Relaxed structures from a DFT study of these cases:
- tris(dimethylamino)silane adsorbed on a full inhibitor layer of (dimethylamino)trimethylsilane (bound by SiMe3(NMe2) + H* → SiC3H9* + C2H7N; 2.8 per nm²) on amorphous SiO2 with 4.1 OH per nm²
- the reaction O-H* + SiH(NMe2)3 → O-SiH(NMe2)2* + HNMe2 (SiH(NMe2)3 = tris(dimethylamino)silane) at a full inhibitor layer of (dimethylamino)trimethylsilane (bound by SiMe3(NMe2) + H* → SiC3H9* + C2H7N; 2.8 per nm²) on amorphous SiO2 with 4.1 OH per nm²
- the reaction O-[C3H9Si]* + SiH(NMe2)3 → O-SiH(NMe2)2* + [C3H9Si]NMe2 (SiH(NMe2)3 = tris(dimethylamino)silane) at a full inhibitor layer of (dimethylamino)trimethylsilane (bound by SiMe3(NMe2) + H* → SiC3H9* + C2H7N; 2.8 per nm²) on amorphous SiO2 with 4.1 OH per nm²
- tris(dimethylamino)silane adsorbed on a full inhibitor layer of (dimethylamino)trimethylsilane (bound by SiMe3(NMe2) + H* → SiC3H9* + C2H7N; 2.8 per nm²), less one molecule per cell, on amorphous SiO2 with 4.1 OH per nm²
- the reaction O-H* + SiH(NMe2)3 → O-SiH(NMe2)2* + HNMe2 (SiH(NMe2)3 = tris(dimethylamino)silane) at a full inhibitor layer of (dimethylamino)trimethylsilane (bound by SiMe3(NMe2) + H* → SiC3H9* + C2H7N; 2.8 per nm²), less one molecule per cell, on amorphous SiO2 with 4.1 OH per nm²
- the reaction O-[C3H9Si]* + SiH(NMe2)3 → O-SiH(NMe2)2* + [C3H9Si]NMe2 (SiH(NMe2)3 = tris(dimethylamino)silane) at a full inhibitor layer of (dimethylamino)trimethylsilane (bound by SiMe3(NMe2) + H* → SiC3H9* + C2H7N; 2.8 per nm²), less one molecule per cell, on amorphous SiO2 with 4.1 OH per nm²

They can include metastable forms and reference structures, such as a clean host or a free molecule. Learned potentials proposed many of the starting structures, and made any amorphous part.

A slab (C18H63N3O60Si34), relaxed in r2SCAN+rVV10 with the first 34 atoms held:
178
Lattice="12.0481 0 0 -0.1842 12.0409 0 0 0 30" pbc="T T F"
H 6.495 8.504 6
H 1.397 2.37 6.221
H 5.891 4.253 6.189
H 11.44 11.547 6.236
O 0.269 11.591 6.618
O 0.771 2.226 6.933
O 8.161 3.645 7.092
H 10.633 4.226 7.212
Si 6.606 3.958 7.436
Si 6.571 8.685 7.449
Si 0.771 0.764 7.654
O 7.192 10.182 7.744
H 2.94 4.14 7.884
Si 9.444 3.98 8.027
O 5.941 2.668 8.148
O 7.549 7.546 8.092
O 5.076 8.57 8.086
O 2.237 0.405 8.21
O 6.488 5.182 8.481
O 9.145 0.083 8.704
O 11.695 0.874 8.784
O 9.067 5.368 8.81
O 3.884 10.753 8.875
O 9.703 2.679 8.951
Si 7.654 6.183 8.968
Si 7.948 10.878 9.001
Si 3.326 0.06 9.346
Si 10.2 1.178 9.301
Si 4.285 9.267 9.312
O 8.806 9.659 9.647
O 2.968 8.441 9.835
O 6.863 11.426 10.101
O 5.329 9.28 10.562
O 2.308 11.819 10.685
Si 3.008 4.298 9.328
O 3.023 5.895 9.452
O 4.471 1.162 9.662
Si 5.357 2.517 9.658
O 4.373 3.742 9.99
O 1.795 3.602 10.15
O 7.298 6.457 10.514
Si 2.856 7.017 10.57
O 6.546 2.643 10.759
O 10.335 1.099 10.909
Si 9.21 9.491 11.215
O 1.413 6.768 11.271
O 10.68 10.05 11.511
O 11.747 3.255 11.577
O 4.145 7.027 11.572
Si 1.315 3.313 11.674
O 9.021 7.971 11.703
Si 7.107 11.48 11.719
O 9.045 3.18 11.767
Si 10.453 2.362 11.936
Si 7.688 7.079 11.94
Si 4.982 8.392 11.91
Si 7.597 2.467 11.974
Si 2.003 0.293 12.13
O 7.893 0.883 12.074
O 8.193 10.37 12.096
O 1.994 1.925 12.212
O 0.313 11.851 12.386
O 6.423 7.962 12.522
O 1.737 4.569 12.642
Si 1.188 6.107 12.745
Si 11.383 10.657 12.836
O 5.904 11.225 12.777
O 4.007 9.236 12.876
O 8.006 5.955 13.039
O 2.758 11.6 13.232
O 10.689 1.859 13.444
O 7.047 2.88 13.442
O 11.736 6.079 13.358
O 0.202 9.403 13.385
O 1.942 7.206 13.691
Si 3.365 10.27 13.941
O 10.328 11.32 13.898
Si 1.134 8.481 14.342
Si 5.916 11.335 14.421
Si 10.187 0.771 14.53
Si 8.338 6.163 14.625
O 9.729 6.994 14.746
H 6.679 7.638 14.732
O 6.058 0.858 14.807
O 8.635 1.159 14.825
Si 7.231 1.963 14.784
H 4.111 3.114 14.792
H 4.849 4.722 14.781
Si 11.259 6.512 14.874
O 2.285 9.485 14.86
H 1.959 0.839 15.015
O 4.518 10.73 14.955
O 7.118 10.552 15.137
O 7.113 6.994 15.303
C 4.388 3.964 15.421
O 8.629 4.804 15.407
O 0.111 7.791 15.387
H 1.369 2.407 15.56
H 7.941 4.193 15.728
H 3.465 4.388 15.826
O 10.935 0.91 15.937
C 1.663 1.408 15.897
O 11.497 5.311 15.902
H -0.035 10.284 15.979
O 6.972 2.907 16.076
H 9.815 9.788 16.112
H 2.55 1.506 16.525
H 8.955 8.333 16.586
Si 0.266 0.575 16.799
Si 5.543 3.468 16.791
C 9.093 9.385 16.823
Si 7.494 10.302 16.756
C 0.279 10.774 16.898
H 5.863 8.448 16.953
H 1.316 10.502 17.095
H 8.751 0.442 17.338
H 4.677 1.192 17.317
H 6.437 5.741 17.256
H 3.085 9.14 17.343
H 10.245 2.952 17.351
H 1.512 3.745 17.48
C 6.106 9.339 17.534
H 7.002 0.532 17.558
Si 11.479 5.107 17.551
H 1.89 7.861 17.576
H 5.202 9.944 17.627
H 11.712 10.368 17.703
C 7.688 11.923 17.66
C 6.029 4.917 17.845
H 1.854 5.451 17.773
H 9.525 9.458 17.824
C 4.845 2.121 17.867
H 9.207 4.282 17.853
H 3.613 7.54 17.867
C 10.194 3.837 17.987
C 1.174 4.631 18.02
C 2.819 8.293 17.974
H 11.636 7.548 18.056
H 9.975 6.966 18.184
H 3.887 2.439 18.289
H 5.147 5.294 18.372
C 11.018 6.71 18.386
H 6.389 9.01 18.538
C 0.1 1.171 18.552
H 6.765 4.627 18.599
H 5.514 1.907 18.704
H 0.213 2.244 18.685
H 3.052 11.122 18.699
H 7.803 11.702 18.726
H 11.182 0.875 18.97
H 10.285 3.518 19.028
H 0.879 0.667 19.134
H 1.272 4.432 19.091
N 2.668 8.703 19.351
H 11.125 6.614 19.471
H 5.249 11.586 19.473
H 0.216 9.186 19.827
Si 2.795 10.314 19.926
H 1.508 7.052 19.988
H 3.254 6.874 20.227
C 2.426 7.596 20.252
H 11.371 10.654 20.26
C 5.339 11.259 20.509
C 0.102 9.953 20.591
H 6.139 10.506 20.557
N 1.36 10.634 20.818
N 4.076 10.745 20.988
H 5.847 0.079 21.109
H 2.317 7.953 21.278
H 0.652 0.389 21.478
H 11.787 9.473 21.511
C 1.235 11.707 21.784
H 2.366 0.194 21.891
C 4.143 10.283 22.358
H 4.869 9.466 22.48
H 3.168 9.923 22.687
H 0.941 11.32 22.771
H 4.447 11.096 23.031

A slab (C18H63N3O60Si34), relaxed in r2SCAN+rVV10 with the first 34 atoms held:
178
Lattice="12.0481 0 0 -0.1842 12.0409 0 0 0 30" pbc="T T F"
H 6.495 8.504 6
H 1.397 2.37 6.221
H 5.891 4.253 6.189
H 11.44 11.547 6.236
O 0.269 11.591 6.618
O 0.771 2.226 6.933
O 8.161 3.645 7.092
H 10.633 4.226 7.212
Si 6.606 3.958 7.436
Si 6.571 8.685 7.449
Si 0.771 0.764 7.654
O 7.192 10.182 7.744
H 2.94 4.14 7.884
Si 9.444 3.98 8.027
O 5.941 2.668 8.148
O 7.549 7.546 8.092
O 5.076 8.57 8.086
O 2.237 0.405 8.21
O 6.488 5.182 8.481
O 9.145 0.083 8.704
O 11.695 0.874 8.784
O 9.067 5.368 8.81
O 3.884 10.753 8.875
O 9.703 2.679 8.951
Si 7.654 6.183 8.968
Si 7.948 10.878 9.001
Si 3.326 0.06 9.346
Si 10.2 1.178 9.301
Si 4.285 9.267 9.312
O 8.806 9.659 9.647
O 2.968 8.441 9.835
O 6.863 11.426 10.101
O 5.329 9.28 10.562
O 2.308 11.819 10.685
Si 3.005 4.302 9.326
O 3.007 5.897 9.46
O 4.467 1.165 9.662
Si 5.351 2.521 9.653
O 4.37 3.749 9.986
O 1.794 3.593 10.138
O 7.304 6.452 10.518
Si 2.842 7.021 10.577
O 6.541 2.65 10.747
O 10.332 1.104 10.909
Si 9.213 9.498 11.217
O 1.397 6.769 11.279
O 10.682 10.05 11.533
O 11.745 3.264 11.555
O 4.135 7.03 11.577
O 9.037 3.197 11.741
Si 1.312 3.31 11.662
O 9.022 7.977 11.701
Si 7.11 11.489 11.72
Si 10.445 2.381 11.916
Si 7.691 7.083 11.941
Si 4.982 8.391 11.907
Si 7.593 2.48 11.958
Si 2.004 0.289 12.134
O 7.892 0.896 12.064
O 8.197 10.38 12.096
O 1.993 1.925 12.204
O 0.31 11.861 12.387
O 6.422 7.961 12.518
O 1.731 4.565 12.632
Si 1.176 6.098 12.754
O 5.913 11.235 12.785
O 4.018 9.254 12.861
Si 11.379 10.674 12.855
O 8.018 5.976 13.054
O 2.744 11.599 13.253
O 10.673 1.899 13.43
O 7.036 2.904 13.42
O 11.739 6.052 13.411
O 0.209 9.432 13.419
O 1.932 7.199 13.689
Si 3.379 10.268 13.944
O 10.323 11.364 13.902
Si 1.143 8.48 14.349
Si 5.922 11.356 14.429
Si 10.165 0.817 14.517
H 4.213 3.464 14.584
Si 8.346 6.202 14.638
H 1.496 2.071 14.708
H 5.065 5.005 14.742
O 6.034 0.886 14.791
O 8.607 1.187 14.805
Si 7.205 1.993 14.766
O 9.737 7.037 14.763
H 6.697 7.695 14.761
Si 11.26 6.531 14.914
O 2.336 9.432 14.855
O 4.53 10.732 14.958
O 7.134 10.603 15.157
C 4.501 4.246 15.292
O 7.126 7.034 15.316
H 0.906 11.242 15.32
O 8.634 4.843 15.422
O 0.128 7.805 15.41
C 1.298 2.408 15.729
H 0.75 3.35 15.66
H 7.943 4.221 15.716
H 3.582 4.715 15.654
O 10.895 1.004 15.93
O 6.941 2.95 16.047
O 11.449 5.359 15.988
H 2.266 2.603 16.192
H 9.448 8.864 16.19
H 10.036 10.517 16.354
C 0.964 11.494 16.377
Si 0.347 1.093 16.633
Si 5.509 3.574 16.703
H 2.022 11.509 16.65
C 9.342 9.783 16.765
Si 7.606 10.423 16.762
H 0.483 10.689 16.939
H 4.367 1.376 16.994
H 6.326 8.317 17.128
H 8.521 0.711 17.329
H 2.984 9.449 17.297
H 10.11 3.038 17.377
H 6.561 5.721 17.37
H 6.783 0.507 17.597
C 4.624 2.225 17.632
Si 11.26 5.24 17.639
H 3.607 7.825 17.599
C 6.402 9.29 17.613
H 5.406 9.739 17.645
C 7.754 0.013 17.668
H 1.865 8.149 17.72
H 9.649 9.578 17.794
H 1.359 4.005 17.942
H 9.017 4.31 17.906
C 6.022 4.918 17.877
H 9.611 7.062 17.931
C 2.865 8.567 17.924
C 10.022 3.907 18.033
H 11.256 7.696 18.041
H 3.697 2.618 18.061
H 1.577 5.75 18.078
C 0.914 4.919 18.335
H 5.131 5.359 18.332
C 10.616 6.854 18.31
C 0.169 1.344 18.467
H 5.23 1.858 18.463
H 6.715 9.125 18.648
H 6.647 4.527 18.683
H 7.752 11.851 18.728
H 11.434 0.679 18.843
H 11.985 2.354 18.789
H 3.178 11.37 18.773
H 1.108 1.038 18.94
H 10.121 3.566 19.066
N 3.055 8.903 19.316
H 0.889 4.841 19.425
H 10.552 6.811 19.401
H 0.533 9.086 19.577
H 5.382 11.633 19.672
H 11.498 10.47 19.792
H 3.768 7.018 19.908
Si 2.903 10.492 19.945
H 2.036 7.256 20.195
C 3.014 7.761 20.201
C 0.224 9.859 20.28
N 1.362 10.655 20.687
C 5.373 11.378 20.733
H 6.127 10.593 20.894
H 11.802 9.365 21.142
N 4.049 10.953 21.135
H 0.413 0.333 21.169
H 3.227 8.065 21.228
H 5.875 0.223 21.299
C 1.002 11.723 21.597
H 2.058 0.296 21.825
C 3.973 10.589 22.532
H 0.608 11.323 22.541
H 4.688 9.792 22.786
H 2.971 10.238 22.781
H 4.203 11.449 23.176

A slab (C18H63N3O60Si34), relaxed in r2SCAN+rVV10 with the first 34 atoms held:
178
Lattice="12.0481 0 0 -0.1842 12.0409 0 0 0 30" pbc="T T F"
H 6.495 8.504 6
H 1.397 2.37 6.221
H 5.891 4.253 6.189
H 11.44 11.547 6.236
O 0.269 11.591 6.618
O 0.771 2.226 6.933
O 8.161 3.645 7.092
H 10.633 4.226 7.212
Si 6.606 3.958 7.436
Si 6.571 8.685 7.449
Si 0.771 0.764 7.654
O 7.192 10.182 7.744
H 2.94 4.14 7.884
Si 9.444 3.98 8.027
O 5.941 2.668 8.148
O 7.549 7.546 8.092
O 5.076 8.57 8.086
O 2.237 0.405 8.21
O 6.488 5.182 8.481
O 9.145 0.083 8.704
O 11.695 0.874 8.784
O 9.067 5.368 8.81
O 3.884 10.753 8.875
O 9.703 2.679 8.951
Si 7.654 6.183 8.968
Si 7.948 10.878 9.001
Si 3.326 0.06 9.346
Si 10.2 1.178 9.301
Si 4.285 9.267 9.312
O 8.806 9.659 9.647
O 2.968 8.441 9.835
O 6.863 11.426 10.101
O 5.329 9.28 10.562
O 2.308 11.819 10.685
Si 3.008 4.298 9.329
O 3.021 5.895 9.454
O 4.472 1.162 9.663
Si 5.358 2.518 9.658
O 4.372 3.742 9.992
O 1.794 3.6 10.149
O 7.296 6.46 10.514
Si 2.855 7.018 10.571
O 6.545 2.644 10.761
O 10.335 1.1 10.91
Si 9.211 9.491 11.215
O 1.413 6.769 11.275
O 10.682 10.048 11.511
O 11.748 3.256 11.577
O 4.146 7.028 11.572
Si 1.316 3.312 11.674
O 9.023 7.97 11.704
Si 7.107 11.481 11.72
O 9.046 3.181 11.768
Si 10.453 2.362 11.936
Si 7.689 7.08 11.94
Si 4.983 8.393 11.912
Si 7.598 2.468 11.975
Si 2.003 0.293 12.13
O 7.893 0.883 12.074
O 8.194 10.371 12.097
O 1.995 1.926 12.213
O 0.312 11.853 12.384
O 6.423 7.96 12.525
O 1.739 4.569 12.642
Si 1.192 6.107 12.749
Si 11.386 10.656 12.836
O 5.903 11.226 12.778
O 4.006 9.239 12.875
O 8.009 5.952 13.035
O 2.755 11.601 13.236
O 10.691 1.858 13.443
O 7.046 2.879 13.444
O 11.741 6.072 13.366
O 0.21 9.404 13.382
O 1.945 7.205 13.697
Si 3.365 10.271 13.943
O 10.331 11.317 13.9
Si 1.137 8.482 14.343
Si 5.916 11.335 14.423
Si 10.191 0.769 14.53
Si 8.346 6.146 14.621
O 9.731 6.987 14.749
H 6.668 7.598 14.748
O 6.059 0.857 14.811
O 8.638 1.154 14.825
Si 7.234 1.96 14.785
H 4.109 3.154 14.835
H 4.864 4.754 14.828
Si 11.263 6.512 14.881
O 2.288 9.484 14.865
H 1.966 0.855 15.041
O 4.517 10.732 14.957
O 7.117 10.548 15.136
O 7.116 6.958 15.313
O 8.653 4.779 15.385
O 0.11 7.797 15.387
C 4.405 3.995 15.467
H 1.423 2.415 15.655
H 7.968 4.176 15.726
O 10.944 0.911 15.934
C 1.681 1.393 15.947
H 3.492 4.425 15.891
O 11.508 5.317 15.917
H -0.044 10.275 15.989
O 6.985 2.902 16.081
H 9.818 9.812 16.135
H 2.566 1.433 16.585
H 8.965 8.338 16.564
Si 0.261 0.564 16.815
Si 5.571 3.472 16.817
C 9.09 9.385 16.826
Si 7.488 10.297 16.757
C 0.27 10.763 16.91
H 5.895 8.413 16.973
H 1.307 10.489 17.106
H 8.742 0.435 17.338
H 4.692 1.199 17.33
H 6.491 5.731 17.3
H 10.229 2.97 17.365
H 3.056 9.126 17.379
H 1.496 3.728 17.528
C 6.099 9.329 17.528
H 6.993 0.526 17.56
Si 11.478 5.118 17.566
H 1.894 7.816 17.608
H 5.18 9.917 17.57
H 11.704 10.353 17.714
C 7.678 11.917 17.662
H 1.859 5.432 17.816
H 9.507 9.44 17.835
C 4.867 2.123 17.887
H 9.198 4.311 17.855
C 6.089 4.901 17.884
H 3.622 7.546 17.928
C 10.18 3.858 17.997
C 2.805 8.278 18.015
C 1.163 4.623 18.056
H 11.653 7.559 18.07
H 9.986 6.991 18.185
H 3.912 2.446 18.312
H 5.221 5.275 18.436
C 11.025 6.726 18.396
C 0.061 1.159 18.564
H 6.837 4.591 18.617
H 6.358 9.044 18.552
H 5.536 1.899 18.721
H 0.171 2.232 18.699
H 3.008 11.114 18.719
H 7.795 11.697 18.728
H 11.132 0.865 18.959
H 10.261 3.543 19.04
H 1.24 4.43 19.13
H 0.826 0.657 19.166
N 2.618 8.698 19.384
H 11.123 6.629 19.481
H 5.21 11.572 19.458
H 0.179 9.184 19.896
H 1.48 7.032 20.014
Si 2.761 10.311 19.952
H 3.223 6.889 20.292
C 2.381 7.596 20.291
H 11.354 10.677 20.281
H 6.117 10.506 20.543
C 5.314 11.257 20.497
C 0.071 9.973 20.639
N 1.338 10.637 20.862
N 4.058 10.743 20.995
H 5.827 0.084 21.084
H 2.245 7.961 21.312
H 0.666 0.419 21.501
H 11.74 9.524 21.568
C 1.227 11.719 21.82
H 2.369 0.183 21.935
C 4.145 10.289 22.367
H 4.87 9.471 22.484
H 3.173 9.934 22.712
H 0.912 11.345 22.804
H 4.461 11.105 23.031

A slab (C12H44O60Si33), relaxed in r2SCAN+rVV10 with the first 34 atoms held:
149
Lattice="12.0481 0 0 -0.1842 12.0409 0 0 0 27.5" pbc="T T F"
H 6.495 8.504 6
H 1.397 2.37 6.221
H 5.891 4.253 6.189
H 11.44 11.547 6.235
O 0.269 11.591 6.618
O 0.771 2.226 6.933
O 8.161 3.645 7.092
H 10.633 4.226 7.212
Si 6.606 3.958 7.436
Si 6.571 8.685 7.449
Si 0.771 0.764 7.654
O 7.192 10.182 7.743
H 2.94 4.14 7.884
Si 9.444 3.98 8.027
O 5.941 2.668 8.148
O 7.549 7.546 8.092
O 5.076 8.57 8.086
O 2.237 0.405 8.21
O 6.488 5.182 8.481
O 9.145 0.083 8.704
O 11.695 0.874 8.784
O 9.067 5.368 8.81
O 3.884 10.753 8.875
O 9.703 2.679 8.951
Si 7.654 6.183 8.968
Si 7.948 10.878 9
Si 3.326 0.06 9.347
Si 10.2 1.178 9.301
Si 4.285 9.267 9.312
O 8.806 9.659 9.647
O 2.968 8.441 9.835
O 6.863 11.426 10.101
O 5.329 9.28 10.562
O 2.308 11.819 10.685
Si 3.008 4.298 9.329
O 3.026 5.894 9.454
O 4.472 1.161 9.663
Si 5.358 2.517 9.658
O 4.372 3.741 9.991
O 1.794 3.605 10.152
O 7.296 6.458 10.514
Si 2.856 7.018 10.57
O 6.546 2.643 10.76
O 10.334 1.097 10.91
Si 9.209 9.49 11.215
O 1.413 6.768 11.271
O 10.68 10.046 11.51
O 11.748 3.25 11.583
O 4.144 7.029 11.575
Si 1.316 3.313 11.676
O 9.019 7.97 11.704
Si 7.107 11.48 11.718
O 9.049 3.177 11.771
Si 10.454 2.355 11.941
Si 7.685 7.08 11.94
Si 4.98 8.394 11.912
Si 7.599 2.466 11.974
Si 1.999 0.294 12.127
O 7.893 0.882 12.075
O 8.194 10.371 12.097
O 1.997 1.927 12.212
O 0.305 11.861 12.375
O 6.421 7.962 12.524
O 1.733 4.57 12.645
Si 1.186 6.109 12.745
Si 11.388 10.657 12.83
O 5.9 11.225 12.772
O 4.005 9.239 12.878
O 8.003 5.955 13.037
O 2.743 11.597 13.235
O 10.688 1.85 13.449
O 7.055 2.879 13.446
O 11.732 6.086 13.355
O 0.224 9.411 13.369
O 1.942 7.203 13.694
Si 3.358 10.271 13.944
O 10.336 11.31 13.902
Si 1.138 8.484 14.338
Si 5.909 11.335 14.415
Si 10.189 0.758 14.534
Si 8.338 6.156 14.623
O 9.723 6.998 14.746
H 6.673 7.621 14.749
O 6.06 0.857 14.803
O 8.636 1.143 14.828
Si 7.237 1.957 14.784
H 4.155 3.168 14.759
H 4.907 4.769 14.784
H 1.853 0.917 14.93
Si 11.256 6.525 14.87
O 2.288 9.48 14.871
O 4.508 10.744 14.952
O 7.1 10.538 15.135
O 7.111 6.972 15.312
C 4.43 4.006 15.405
O 8.644 4.794 15.394
O 0.103 7.81 15.379
H 1.338 2.466 15.589
H 7.961 4.181 15.724
H 3.504 4.432 15.802
O 10.928 0.888 15.949
C 1.634 1.448 15.857
O 11.503 5.331 15.904
H 0.031 10.281 16.045
O 6.986 2.898 16.079
H 9.795 9.87 16.189
H 2.565 1.5 16.423
H 8.968 8.365 16.56
Si 0.276 0.599 16.8
Si 5.559 3.476 16.784
Si 7.443 10.291 16.762
C 9.061 9.408 16.852
C 0.333 10.804 16.95
H 5.875 8.378 16.998
H 1.375 10.55 17.155
H 4.641 1.214 17.262
H 6.515 5.71 17.292
H 8.667 0.436 17.369
H 10.24 3.008 17.374
H 6.911 0.518 17.524
H 1.556 3.81 17.477
C 6.052 9.316 17.527
H 5.121 9.887 17.534
Si 11.5 5.152 17.557
C 7.595 11.916 17.664
C 4.811 2.131 17.83
H 1.861 5.523 17.774
H 11.768 10.41 17.763
H 9.223 4.355 17.873
C 6.065 4.897 17.864
H 9.454 9.449 17.871
C 10.204 3.896 18.007
C 1.199 4.687 18.02
H 11.72 7.582 18.069
H 3.848 2.47 18.223
H 10.039 7.051 18.176
H 5.186 5.302 18.374
C 11.07 6.763 18.387
C 0.118 1.235 18.54
H 0.184 2.315 18.636
H 6.772 4.574 18.632
H 6.303 9.068 18.562
H 5.449 1.893 18.683
H 7.671 11.704 18.735
H 11.223 0.909 18.986
H 10.292 3.581 19.049
H 0.929 0.795 19.129
H 1.3 4.488 19.09
H 11.164 6.655 19.471

A slab (C18H63N3O60Si34), relaxed in r2SCAN+rVV10 with the first 34 atoms held:
178
Lattice="12.0481 0 0 -0.1842 12.0409 0 0 0 30" pbc="T T F"
H 6.495 8.504 6
H 1.397 2.37 6.221
H 5.891 4.253 6.189
H 11.44 11.547 6.235
O 0.269 11.591 6.618
O 0.771 2.226 6.933
O 8.161 3.645 7.092
H 10.633 4.226 7.212
Si 6.606 3.958 7.436
Si 6.571 8.685 7.449
Si 0.771 0.764 7.654
O 7.192 10.182 7.744
H 2.94 4.14 7.884
Si 9.444 3.98 8.027
O 5.941 2.668 8.148
O 7.549 7.546 8.092
O 5.076 8.57 8.086
O 2.237 0.405 8.21
O 6.488 5.182 8.481
O 9.145 0.083 8.704
O 11.695 0.874 8.784
O 9.067 5.368 8.81
O 3.884 10.753 8.875
O 9.703 2.679 8.951
Si 7.654 6.183 8.968
Si 7.948 10.878 9.001
Si 3.326 0.06 9.346
Si 10.2 1.178 9.301
Si 4.285 9.267 9.312
O 8.806 9.659 9.647
O 2.968 8.441 9.835
O 6.863 11.426 10.101
O 5.329 9.28 10.562
O 2.308 11.819 10.685
Si 3.043 4.31 9.318
O 3.092 5.904 9.439
Si 5.355 2.503 9.639
O 4.469 1.156 9.66
O 4.388 3.731 10.004
O 1.807 3.631 10.112
O 7.384 6.396 10.583
Si 2.862 7.016 10.555
O 6.601 2.596 10.658
O 10.363 1.119 10.909
O 1.393 6.748 11.199
Si 9.187 9.473 11.222
O 11.782 3.306 11.542
O 10.634 10.109 11.485
Si 1.349 3.348 11.639
O 4.113 7.045 11.601
O 9.083 3.211 11.665
O 9.032 7.957 11.733
Si 7.116 11.484 11.708
Si 10.491 2.413 11.894
Si 7.656 2.462 11.857
Si 4.968 8.408 11.92
Si 7.697 7.067 12.047
Si 1.976 0.329 12.107
O 7.94 0.879 12.058
O 8.156 10.341 12.105
O 2.011 1.958 12.167
O 0.256 11.965 12.327
O 6.406 7.98 12.504
O 1.804 4.603 12.597
Si 1.192 6.121 12.687
O 5.879 11.247 12.724
Si 11.323 10.775 12.786
O 3.99 9.28 12.868
O 2.683 11.632 13.241
O 7.061 2.96 13.26
O 0.193 9.56 13.326
O 10.687 1.977 13.429
H 4.394 2.849 13.431
O 11.77 5.985 13.351
O 7.955 6.141 13.366
O 1.872 7.298 13.598
O 10.255 11.445 13.834
H 5.675 5.327 13.877
Si 3.328 10.307 13.928
Si 1.059 8.57 14.254
H 3.04 3.305 14.444
H 4.037 5.645 14.422
Si 5.887 11.405 14.356
Si 10.148 0.887 14.496
C 4.01 2.802 14.453
Si 7.189 2.111 14.641
O 6.102 0.927 14.666
H 3.855 1.762 14.718
H 7.747 8.919 14.665
O 8.625 1.378 14.834
C 5.053 5.445 14.769
O 8.459 8.283 14.804
O 2.239 9.518 14.839
Si 11.473 6.359 14.927
Si 8.377 6.671 14.898
O 4.488 10.822 14.915
O 9.914 6.214 15.13
O 7.095 10.666 15.127
O -0.035 7.886 15.226
H 1.79 1.175 15.262
H 5.417 6.307 15.318
Si 5.084 3.782 15.611
O 6.673 3.172 15.739
O 10.898 0.964 15.9
H 1.253 2.683 15.993
H 9.498 4.162 16.034
O 0.217 5.415 15.973
H 2.53 7.441 16.059
C 1.522 1.647 16.212
O 7.617 6.055 16.188
H 0.039 10.412 16.153
H 3.339 5.961 16.517
H 9.699 11.054 16.71
H 2.419 1.643 16.835
C 2.622 6.703 16.85
H 9.423 9.31 16.782
Si 7.315 10.636 16.808
Si 0.108 0.711 16.946
H 6.108 8.501 16.879
H 9.571 2.706 17.041
C 9.526 3.794 17.054
H 7.57 4.074 17.073
C 0.323 10.939 17.065
C 9.09 10.272 17.16
H 1.392 10.778 17.227
H 6.126 0.633 17.34
H 7.855 1.009 17.291
Si 1.001 5.98 17.348
H 5.217 6.528 17.273
C 4.528 3.541 17.368
H 5.068 9.836 17.391
H 4.504 2.46 17.539
H 10.421 4.191 17.527
C 6.079 9.426 17.453
C 7.122 0.253 17.574
H 3.54 3.937 17.585
H 3.041 7.226 17.71
H 8.223 7.673 17.665
H 0.199 8.277 17.708
N 8.304 4.25 17.761
H 11.822 10.469 17.882
H 1.491 3.613 18.026
Si 8.01 6.226 17.95
H 5.24 3.975 18.071
H 11.027 7.106 18.238
C 0.05 7.319 18.201
H 9.26 10.304 18.24
C 5.225 6.483 18.356
C 1.21 4.543 18.517
H 6.291 9.168 18.492
C 11.612 1.295 18.628
H 7.183 0.13 18.66
H 11.392 2.36 18.665
H 7.114 2.754 18.664
H 4.438 5.791 18.673
H 4.943 7.474 18.74
N 6.506 6.056 18.839
H 10.718 0.745 18.937
C 7.965 3.38 18.924
H 0.293 4.362 19.078
H 8.806 2.734 19.169
H 1.988 4.784 19.249
N 9.241 6.327 19.245
H 0.412 7.407 19.231
H 0.344 1.092 19.367
H 8.691 8.347 19.43
H 10.122 4.421 19.493
H 7.709 3.973 19.793
C 9.959 5.351 20.027
C 9.255 7.588 19.97
H 10.28 7.957 20.111
H 10.945 5.747 20.304
C 6.469 6.029 20.288
H 5.722 5.301 20.637
H 7.431 5.763 20.717
H 6.179 7.007 20.706
H 9.452 5.098 20.976
H 8.808 7.482 20.97
